Relaxed crystal structures

Eu3Ga5 (Cmcm), relaxed in r2SCAN:
{"group": "Cmcm", "cell": {"a": 4.548, "b": 10.853, "c": 15.084}, "sites": [["Eu", "4c", 0, 0.1217, 0.25], ["Eu", "8f", 0, 0.4085, 0.1096], ["Ga", "4c", 0, 0.8263, 0.25], ["Ga", "8f", 0, 0.1162, 0.0328], ["Ga", "8f", 0, 0.2944, 0.5975]]}

Eu2AgGa7 (P-4m2), relaxed in r2SCAN:
{"group": "P-4m2", "cell": {"a": 4.329, "c": 10.766}, "sites": [["Eu", "2g", 0, 0.5, 0.2541], ["Ag", "1a", 0, 0, 0], ["Ga", "1b", 0.5, 0.5, 0], ["Ga", "1c", 0.5, 0.5, 0.5], ["Ga", "1d", 0, 0, 0.5], ["Ga", "2g", 0, 0.5, 0.6344], ["Ga", "2g", 0, 0.5, 0.8646]]}

Ba2AgGa7 (P-4m2), no spin, relaxed in r2SCAN:
{"group": "P-4m2", "cell": {"a": 4.55, "c": 10.907}, "sites": [["Ba", "2g", 0, 0.5, 0.2541], ["Ag", "1a", 0, 0, 0], ["Ga", "1b", 0.5, 0.5, 0], ["Ga", "1c", 0.5, 0.5, 0.5], ["Ga", "1d", 0, 0, 0.5], ["Ga", "2g", 0, 0.5, 0.6283], ["Ga", "2g", 0, 0.5, 0.8714]]}

Eu2Pd3AuGa4 (P4mm), relaxed in r2SCAN:
{"group": "P4mm", "cell": {"a": 4.396, "c": 10.199}, "sites": [["Eu", "1a", 0, 0, 0.25], ["Eu", "1b", 0.5, 0.5, 0.7429], ["Ga", "2c", 0.5, 0, -0.0104], ["Pd", "2c", 0.5, 0, 0.499], ["Au", "1b", 0.5, 0.5, 0.1318], ["Ga", "1b", 0.5, 0.5, 0.3813], ["Ga", "1a", 0, 0, 0.6202], ["Pd", "1a", 0, 0, 0.8655]]}

Eu2Pd3AuGe4 (P-4m2), relaxed in r2SCAN:
{"group": "P-4m2", "cell": {"a": 4.373, "c": 10.213}, "sites": [["Eu", "2g", 0, 0.5, 0.2492], ["Pd", "1a", 0, 0, 0], ["Pd", "1b", 0.5, 0.5, 0], ["Pd", "1c", 0.5, 0.5, 0.5], ["Au", "1d", 0, 0, 0.5], ["Ge", "2g", 0, 0.5, 0.6327], ["Ge", "2g", 0, 0.5, 0.8783]]}

Eu2IrGa3 (P63/mmc), relaxed in r2SCAN:
{"group": "P6_3/mmc", "cell": {"a": 5.634, "c": 8.651}, "sites": [["Eu", "4f", "1/3", "2/3", 0.0526], ["Ir", "2a", 0, 0, 0], ["Ga", "6h", 0.8406, 0.6812, 0.25]]}

Eu2IrGa3 (Cm), relaxed in r2SCAN:
{"group": "Im", "cell": {"a": 7.317, "b": 4.31, "c": 8.187, "beta": 88.68}, "sites": [["Eu", "2a", 0.25, 0, 0.54], ["Eu", "2a", 0.7662, 0, 0.4217], ["Ir", "2a", 0.0554, 0, 0.1338], ["Ga", "2a", 0.4145, 0, 0.166], ["Ga", "2a", 0.9576, 0, 0.8375], ["Ga", "2a", 0.588, 0, 0.7891]]}

EuPtGa (Pnma), relaxed in r2SCAN:
{"group": "Pnma", "cell": {"a": 7.208, "b": 4.475, "c": 7.716}, "sites": [["Eu", "4c", 0.0169, 0.25, 0.1891], ["Pt", "4c", 0.2933, 0.25, 0.8962], ["Ga", "4c", 0.1624, 0.25, 0.5748]]}

SrPtGa (Pnma), no spin, relaxed in r2SCAN:
{"group": "Pnma", "cell": {"a": 7.461, "b": 4.591, "c": 7.663}, "sites": [["Sr", "4c", 0.0109, 0.25, 0.1867], ["Pt", "4c", 0.3095, 0.25, 0.9004], ["Ga", "4c", 0.1648, 0.25, 0.5804]]}

CaPtGa (Pnma), no spin, relaxed in r2SCAN:
{"group": "Pnma", "cell": {"a": 7.094, "b": 4.423, "c": 7.571}, "sites": [["Ca", "4c", 0.0134, 0.25, 0.1872], ["Pt", "4c", 0.2936, 0.25, 0.8944], ["Ga", "4c", 0.1627, 0.25, 0.5751]]}

EuAuGa (Pnma), relaxed in r2SCAN:
{"group": "Pnma", "cell": {"a": 7.49, "b": 4.606, "c": 7.775}, "sites": [["Eu", "4c", 0.0068, 0.25, 0.2048], ["Au", "4c", 0.2938, 0.25, 0.9095], ["Ga", "4c", 0.1854, 0.25, 0.5808]]}

EuNi2Ga3 (P6/mmm), relaxed in r2SCAN:
{"group": "P6/mmm", "cell": {"a": 5.331, "c": 3.923}, "sites": [["Eu", "1a", 0, 0, 0], ["Ni", "2c", "1/3", "2/3", 0], ["Ga", "3g", 0.5, 0, 0.5]]}
